Relaxed structures from a DFT study of SiCl3CH2CHCH2 adsorbed on Si-terminated PtSi(011) (axes b < a < c)

They can include metastable forms and reference structures, such as a clean host or a free molecule. Learned potentials proposed many of the starting structures, and made any amorphous part.

A slab (C3Cl3H5Pt48Si49), relaxed in rev-vdW-DF2 with the first 48 atoms held:
108
Lattice="13.2958 0 0 -5.9615 11.8844 0 0 0 27.5" pbc="T T F"
Si 6.135 1.099 6
Si 12.101 1.52 6
Si 1.321 4.07 6
Si 7.286 4.491 6
Si -3.494 7.041 6
Si 2.472 7.462 6
Si 4.988 10.012 6
Si -2.342 10.433 6
Pt 3.877 0.831 6.859
Pt 8.06 2.352 6.859
Pt -0.938 3.802 6.859
Pt 3.245 5.323 6.859
Pt 7.544 6.773 6.859
Pt -1.569 8.294 6.859
Pt 2.729 9.744 6.859
Pt 6.912 11.265 6.859
Pt 10.164 0.376 7.21
Pt 1.167 1.826 7.21
Pt 5.35 3.347 7.21
Pt 9.648 4.797 7.21
Pt 0.535 6.318 7.21
Pt 4.834 7.768 7.21
Pt -4.279 9.289 7.21
Pt 0.019 10.739 7.21
Si 7.906 0.108 8.069
Si 10.422 2.658 8.069
Si 3.091 3.079 8.069
Si 5.607 5.629 8.069
Si -1.723 6.051 8.069
Si 0.793 8.601 8.069
Si 6.758 9.022 8.069
Si -4.021 11.572 8.069
Si 4.608 0.151 9.099
Si 7.124 2.701 9.099
Si -0.206 3.122 9.099
Si 2.31 5.672 9.099
Si 8.275 6.093 9.099
Si -2.505 8.643 9.099
Si 3.461 9.065 9.099
Si 5.977 11.615 9.099
Pt 0.567 0.984 9.958
Pt 4.866 2.433 9.958
Pt 9.049 3.955 9.958
Pt 0.051 5.405 9.958
Pt 4.234 6.926 9.958
Pt 8.533 8.376 9.958
Pt -0.58 9.897 9.958
Pt 3.719 11.347 9.958
Pt 1.582 7.921 10.223
Pt 6.942 0.463 10.296
Pt 11.175 1.977 10.278
Pt 2.132 3.437 10.262
Pt 6.364 4.94 10.266
Pt -2.691 6.395 10.261
Pt 5.802 9.383 10.265
Pt -3.275 10.887 10.259
Si -0.692 7.605 10.979
Si 2.845 1.298 11.129
Si 8.942 1.637 11.132
Si 4.134 4.599 11.11
Si 6.503 7.24 11.124
Si 1.695 10.216 11.141
Si 7.784 10.562 11.112
Si -1.979 4.266 11.168
Si -0.448 1.253 12.303
Si 5.55 1.588 12.312
Si 8.059 4.169 12.307
Si 0.715 4.575 12.305
Si 3.245 7.16 12.267
Si 9.136 7.557 12.264
Si -1.595 10.128 12.292
Si 4.368 10.571 12.296
Pt 0.892 6.913 12.835
Pt 5.73 3.924 13.032
Pt -1.857 7.819 12.998
Pt 5.192 8.372 13.047
Pt -3.935 9.884 13.017
Pt 10.548 1.003 13.065
Pt 1.543 2.414 13.074
Pt 10.013 5.366 13.132
Pt 3.575 0.413 13.212
Pt 7.826 1.849 13.219
Pt 3.027 4.853 13.183
Pt 7.227 6.352 13.209
Pt 2.421 9.34 13.223
Pt 6.668 10.816 13.191
Pt 0.351 11.241 13.191
Pt -1.219 3.463 13.306
Si 0.141 8.845 14.137
Si 1.284 0.141 14.158
Si 3.834 2.707 14.168
Si 9.76 3.125 14.183
Si -0.978 5.873 14.159
Si 4.955 6.092 14.162
Si 7.458 8.659 14.159
Si 2.683 11.605 14.19
H 1.651 5.917 15.439
C -0.392 6.559 15.912
C -0.349 8.126 15.872
H -1.346 8.527 16.113
C 0.934 5.871 16.282
H 0.761 4.794 16.458
H -1.161 6.268 16.649
H 0.343 8.515 16.636
Cl 3.025 8.157 17.227
Si 1.94 6.478 17.731
Cl 3.286 5.01 18.232
Cl 0.774 6.918 19.363

A slab (C3Cl3H5Pt48Si49), relaxed in rev-vdW-DF2 with the first 48 atoms held:
108
Lattice="13.2958 0 0 -5.9615 11.8844 0 0 0 27.5" pbc="T T F"
Si 6.135 1.099 6
Si 12.101 1.52 6
Si 1.321 4.07 6
Si 7.286 4.491 6
Si -3.494 7.041 6
Si 2.472 7.462 6
Si 4.988 10.012 6
Si -2.342 10.433 6
Pt 3.877 0.831 6.859
Pt 8.06 2.352 6.859
Pt -0.938 3.802 6.859
Pt 3.245 5.323 6.859
Pt 7.544 6.773 6.859
Pt -1.569 8.294 6.859
Pt 2.729 9.744 6.859
Pt 6.912 11.265 6.859
Pt 10.164 0.376 7.21
Pt 1.167 1.826 7.21
Pt 5.35 3.347 7.21
Pt 9.648 4.797 7.21
Pt 0.535 6.318 7.21
Pt 4.834 7.768 7.21
Pt -4.279 9.289 7.21
Pt 0.019 10.739 7.21
Si 7.906 0.108 8.069
Si 10.422 2.658 8.069
Si 3.091 3.079 8.069
Si 5.607 5.629 8.069
Si -1.723 6.051 8.069
Si 0.793 8.601 8.069
Si 6.758 9.022 8.069
Si -4.021 11.572 8.069
Si 4.608 0.151 9.099
Si 7.124 2.701 9.099
Si -0.206 3.122 9.099
Si 2.31 5.672 9.099
Si 8.275 6.093 9.099
Si -2.505 8.643 9.099
Si 3.461 9.065 9.099
Si 5.977 11.615 9.099
Pt 0.567 0.984 9.958
Pt 4.866 2.433 9.958
Pt 9.049 3.955 9.958
Pt 0.051 5.405 9.958
Pt 4.234 6.926 9.958
Pt 8.533 8.376 9.958
Pt -0.58 9.897 9.958
Pt 3.719 11.347 9.958
Pt -2.684 6.451 10.223
Pt 6.959 0.477 10.278
Pt 11.164 1.947 10.261
Pt 2.144 3.44 10.259
Pt 6.357 4.932 10.262
Pt 1.542 7.898 10.296
Pt 5.803 9.389 10.266
Pt -3.27 10.878 10.265
Si -1.946 4.277 10.979
Si 2.856 1.295 11.112
Si 4.125 4.611 11.129
Si 6.498 7.243 11.11
Si -0.684 7.582 11.141
Si 1.695 10.213 11.132
Si 7.797 10.544 11.124
Si 8.941 1.629 11.167
Si -0.436 1.156 12.264
Si 5.561 1.647 12.303
Si 8.009 4.176 12.305
Si 0.712 4.601 12.293
Si 3.171 7.158 12.312
Si 9.185 7.596 12.267
Si -1.565 10.129 12.296
Si 4.353 10.558 12.307
Pt 10.02 5.382 12.835
Pt 1.544 2.4 13.017
Pt -1.234 3.331 12.998
Pt 5.179 8.366 13.032
Pt -3.901 9.88 13.047
Pt 10.509 0.958 13.132
Pt 5.707 3.947 13.074
Pt 0.407 11.363 13.065
Pt 3.584 0.411 13.191
Pt 3.006 4.866 13.212
Pt 7.221 6.367 13.183
Pt 0.834 6.84 13.192
Pt -1.793 7.837 13.223
Pt 2.384 9.31 13.219
Pt 6.678 10.793 13.209
Pt 7.882 1.949 13.305
Si -1.214 5.577 14.139
Si 1.302 0.15 14.159
Si 3.791 2.696 14.158
Si 9.927 3.244 14.158
Si 4.941 6.127 14.168
Si 7.464 8.646 14.162
Si 0.114 9.087 14.19
Si 2.657 11.611 14.183
H 8.781 5.61 15.438
C 10.275 4.075 15.912
C -1.641 4.82 15.873
H -0.835 4.111 16.119
C 9.062 4.948 16.282
H 8.179 4.308 16.456
H 10.361 3.257 16.648
H -1.608 5.615 16.636
Cl -3.135 7.844 17.233
Si 9.148 6.118 17.731
Cl 7.229 6.66 18.228
Cl 10.061 5.273 19.365

A slab (C3Cl3H5Pt48Si49), relaxed in rev-vdW-DF2 with the first 48 atoms held:
108
Lattice="13.2958 0 0 -5.9615 11.8844 0 0 0 27.5" pbc="T T F"
Si 6.135 1.099 6
Si 12.101 1.52 6
Si 1.321 4.07 6
Si 7.286 4.491 6
Si -3.494 7.041 6
Si 2.472 7.462 6
Si 4.988 10.012 6
Si -2.342 10.433 6
Pt 3.877 0.831 6.859
Pt 8.06 2.352 6.859
Pt -0.938 3.802 6.859
Pt 3.245 5.323 6.859
Pt 7.544 6.773 6.859
Pt -1.569 8.294 6.859
Pt 2.729 9.744 6.859
Pt 6.912 11.265 6.859
Pt 10.164 0.376 7.21
Pt 1.167 1.826 7.21
Pt 5.35 3.347 7.21
Pt 9.648 4.797 7.21
Pt 0.535 6.318 7.21
Pt 4.834 7.768 7.21
Pt -4.279 9.289 7.21
Pt 0.019 10.739 7.21
Si 7.906 0.108 8.069
Si 10.422 2.658 8.069
Si 3.091 3.079 8.069
Si 5.607 5.629 8.069
Si -1.723 6.051 8.069
Si 0.793 8.601 8.069
Si 6.758 9.022 8.069
Si -4.021 11.572 8.069
Si 4.608 0.151 9.099
Si 7.124 2.701 9.099
Si -0.206 3.122 9.099
Si 2.31 5.672 9.099
Si 8.275 6.093 9.099
Si -2.505 8.643 9.099
Si 3.461 9.065 9.099
Si 5.977 11.615 9.099
Pt 0.567 0.984 9.958
Pt 4.866 2.433 9.958
Pt 9.049 3.955 9.958
Pt 0.051 5.405 9.958
Pt 4.234 6.926 9.958
Pt 8.533 8.376 9.958
Pt -0.58 9.897 9.958
Pt 3.719 11.347 9.958
Pt -2.685 6.451 10.223
Pt 6.959 0.477 10.278
Pt 11.164 1.947 10.261
Pt 2.144 3.44 10.259
Pt 6.357 4.932 10.262
Pt 1.542 7.898 10.296
Pt 5.803 9.389 10.266
Pt -3.27 10.878 10.265
Si -1.947 4.277 10.979
Si 2.857 1.295 11.112
Si 4.125 4.611 11.129
Si 6.498 7.243 11.11
Si -0.684 7.582 11.14
Si 1.695 10.213 11.132
Si 7.797 10.544 11.124
Si 8.941 1.629 11.168
Si -0.435 1.156 12.264
Si 5.562 1.647 12.303
Si 8.011 4.176 12.306
Si 0.713 4.601 12.292
Si 3.172 7.158 12.312
Si 9.186 7.596 12.267
Si -1.564 10.13 12.296
Si 4.354 10.558 12.307
Pt 10.021 5.383 12.836
Pt 1.544 2.4 13.017
Pt -1.233 3.331 12.997
Pt 5.18 8.367 13.032
Pt -3.9 9.88 13.047
Pt 10.51 0.958 13.132
Pt 5.708 3.947 13.074
Pt 0.408 11.364 13.065
Pt 3.585 0.411 13.191
Pt 3.007 4.866 13.212
Pt 7.222 6.367 13.183
Pt 0.835 6.84 13.19
Pt -1.792 7.837 13.222
Pt 2.385 9.31 13.219
Pt 6.679 10.793 13.209
Pt 7.883 1.95 13.307
Si -1.209 5.578 14.136
Si 1.303 0.15 14.159
Si 3.792 2.696 14.158
Si 9.929 3.246 14.16
Si 4.942 6.127 14.168
Si 7.465 8.646 14.162
Si 0.115 9.087 14.19
Si 2.658 11.611 14.184
H 8.796 5.618 15.436
C 10.283 4.078 15.913
C -1.628 4.815 15.87
H -0.824 4.099 16.105
C 9.078 4.96 16.283
H 8.192 4.327 16.467
H -1.584 5.605 16.638
H 10.366 3.262 16.652
Cl -3.099 7.858 17.203
Si 9.177 6.143 17.722
Cl 7.263 6.701 18.222
Cl 10.093 5.31 19.36

A slab (C3Cl3H5Pt48Si49), relaxed in rev-vdW-DF2 with the first 48 atoms held:
108
Lattice="13.2958 0 0 -5.9615 11.8844 0 0 0 27.5" pbc="T T F"
Si 6.135 1.099 6
Si 12.101 1.52 6
Si 1.321 4.07 6
Si 7.286 4.491 6
Si -3.494 7.041 6
Si 2.472 7.462 6
Si 4.988 10.012 6
Si -2.342 10.433 6
Pt 3.877 0.831 6.859
Pt 8.06 2.352 6.859
Pt -0.938 3.802 6.859
Pt 3.245 5.323 6.859
Pt 7.544 6.773 6.859
Pt -1.569 8.294 6.859
Pt 2.729 9.744 6.859
Pt 6.912 11.265 6.859
Pt 10.164 0.376 7.21
Pt 1.167 1.826 7.21
Pt 5.35 3.347 7.21
Pt 9.648 4.797 7.21
Pt 0.535 6.318 7.21
Pt 4.834 7.768 7.21
Pt -4.279 9.289 7.21
Pt 0.019 10.739 7.21
Si 7.906 0.108 8.069
Si 10.422 2.658 8.069
Si 3.091 3.079 8.069
Si 5.607 5.629 8.069
Si -1.723 6.051 8.069
Si 0.793 8.601 8.069
Si 6.758 9.022 8.069
Si -4.021 11.572 8.069
Si 4.608 0.151 9.099
Si 7.124 2.701 9.099
Si -0.206 3.122 9.099
Si 2.31 5.672 9.099
Si 8.275 6.093 9.099
Si -2.505 8.643 9.099
Si 3.461 9.065 9.099
Si 5.977 11.615 9.099
Pt 0.567 0.984 9.958
Pt 4.866 2.433 9.958
Pt 9.049 3.955 9.958
Pt 0.051 5.405 9.958
Pt 4.234 6.926 9.958
Pt 8.533 8.376 9.958
Pt -0.58 9.897 9.958
Pt 3.719 11.347 9.958
Pt 6.944 0.509 10.223
Pt 11.171 1.956 10.296
Pt 2.136 3.447 10.266
Pt 6.359 4.936 10.265
Pt -2.67 6.419 10.278
Pt 1.535 7.89 10.261
Pt 5.812 9.382 10.259
Pt -3.272 10.874 10.262
Si 1.72 10.219 10.979
Si 2.831 1.301 11.11
Si 8.945 1.639 11.141
Si -1.972 4.27 11.132
Si 4.13 4.602 11.124
Si 6.524 7.237 11.112
Si 7.792 10.553 11.129
Si -0.688 7.572 11.168
Si -0.496 1.216 12.312
Si 5.518 1.654 12.267
Si 8.064 4.188 12.296
Si 0.687 4.616 12.307
Si 3.231 7.098 12.264
Si 9.228 7.589 12.303
Si -1.619 10.118 12.305
Si 4.38 10.544 12.292
Pt 0.392 11.325 12.835
Pt 1.512 2.424 13.032
Pt 5.729 3.938 13.047
Pt 5.211 8.342 13.017
Pt 2.434 9.273 12.998
Pt 10.036 5.421 13.065
Pt 0.881 6.9 13.132
Pt -3.921 9.889 13.074
Pt 3.554 0.425 13.183
Pt 10.464 0.898 13.191
Pt 7.837 1.895 13.223
Pt -1.283 3.367 13.219
Pt 3.011 4.851 13.209
Pt 7.252 6.353 13.191
Pt 6.674 10.808 13.212
Pt -1.746 7.891 13.306
Si 2.456 11.52 14.137
Si 1.275 0.184 14.168
Si 3.797 2.704 14.162
Si 9.743 3.145 14.19
Si -1.009 5.668 14.183
Si 4.97 6.092 14.159
Si 7.459 8.638 14.158
Si 0.3 9.188 14.159
H -0.837 11.558 15.437
C 0.651 10.019 15.912
C 2.034 10.759 15.871
H 2.839 10.045 16.109
C -0.557 10.898 16.282
H -1.442 10.262 16.462
H 2.074 11.55 16.637
H 0.735 9.202 16.65
Cl 6.521 1.908 17.219
Si 5.5 0.19 17.727
Cl 3.585 0.745 18.224
Cl 0.449 11.232 19.363

A slab (C3Cl3H5Pt48Si49), relaxed in rev-vdW-DF2 with the first 48 atoms held:
108
Lattice="13.2958 0 0 -5.9615 11.8844 0 0 0 27.5" pbc="T T F"
Si 6.135 1.099 6
Si 12.101 1.52 6
Si 1.321 4.07 6
Si 7.286 4.491 6
Si -3.494 7.041 6
Si 2.472 7.462 6
Si 4.988 10.012 6
Si -2.342 10.433 6
Pt 3.877 0.831 6.859
Pt 8.06 2.352 6.859
Pt -0.938 3.802 6.859
Pt 3.245 5.323 6.859
Pt 7.544 6.773 6.859
Pt -1.569 8.294 6.859
Pt 2.729 9.744 6.859
Pt 6.912 11.265 6.859
Pt 10.164 0.376 7.21
Pt 1.167 1.826 7.21
Pt 5.35 3.347 7.21
Pt 9.648 4.797 7.21
Pt 0.535 6.318 7.21
Pt 4.834 7.768 7.21
Pt -4.279 9.289 7.21
Pt 0.019 10.739 7.21
Si 7.906 0.108 8.069
Si 10.422 2.658 8.069
Si 3.091 3.079 8.069
Si 5.607 5.629 8.069
Si -1.723 6.051 8.069
Si 0.793 8.601 8.069
Si 6.758 9.022 8.069
Si -4.021 11.572 8.069
Si 4.608 0.151 9.099
Si 7.124 2.701 9.099
Si -0.206 3.122 9.099
Si 2.31 5.672 9.099
Si 8.275 6.093 9.099
Si -2.505 8.643 9.099
Si 3.461 9.065 9.099
Si 5.977 11.615 9.099
Pt 0.567 0.984 9.958
Pt 4.866 2.433 9.958
Pt 9.049 3.955 9.958
Pt 0.051 5.405 9.958
Pt 4.234 6.926 9.958
Pt 8.533 8.376 9.958
Pt -0.58 9.897 9.958
Pt 3.719 11.347 9.958
Pt 2.125 3.482 10.229
Pt 6.961 0.468 10.259
Pt 11.173 1.96 10.26
Pt 6.355 4.927 10.296
Pt -2.676 6.416 10.267
Pt 1.545 7.906 10.264
Pt 5.812 9.39 10.278
Pt -3.28 10.861 10.258
Si 2.857 1.313 10.971
Si 8.942 1.639 11.13
Si -1.981 4.269 11.115
Si 4.13 4.609 11.144
Si 6.51 7.241 11.133
Si -0.683 7.572 11.126
Si 1.714 10.205 11.11
Si 7.792 10.544 11.165
Si -0.463 1.208 12.312
Si 5.529 1.631 12.285
Si 7.989 4.184 12.31
Si 0.708 4.628 12.272
Si 3.253 7.158 12.297
Si 9.172 7.581 12.306
Si -1.581 10.065 12.262
Si 4.418 10.56 12.306
Pt 1.541 2.418 12.864
Pt 3.577 0.358 12.971
Pt 9.998 5.391 13.033
Pt 0.4 11.313 13.006
Pt 10.527 0.976 13.07
Pt 0.919 6.912 13.051
Pt 5.228 8.391 13.065
Pt -3.933 9.868 13.122
Pt 7.823 1.892 13.214
Pt -1.252 3.399 13.191
Pt 5.655 3.863 13.194
Pt 3.029 4.868 13.231
Pt 7.204 6.334 13.219
Pt -1.8 7.821 13.21
Pt 2.443 9.324 13.191
Pt 6.741 10.862 13.308
Si 3.609 2.605 14.146
Si 1.453 0.27 14.155
Si 9.759 3.151 14.162
Si -1.009 5.676 14.165
Si 4.936 6.115 14.189
Si 7.48 8.638 14.183
Si 0.16 9.067 14.162
Si 2.644 11.608 14.162
H 4.734 0.226 15.454
C 1.876 1.046 15.882
C 3.256 1.791 15.905
H 1.069 1.761 16.11
C 4.471 0.919 16.278
H 5.363 1.558 16.41
H 3.176 2.616 16.634
H 1.844 0.268 16.661
Cl -2.599 9.962 17.382
Si -1.557 11.696 17.777
Cl 0.368 11.155 18.253
Cl 3.539 0.743 19.388
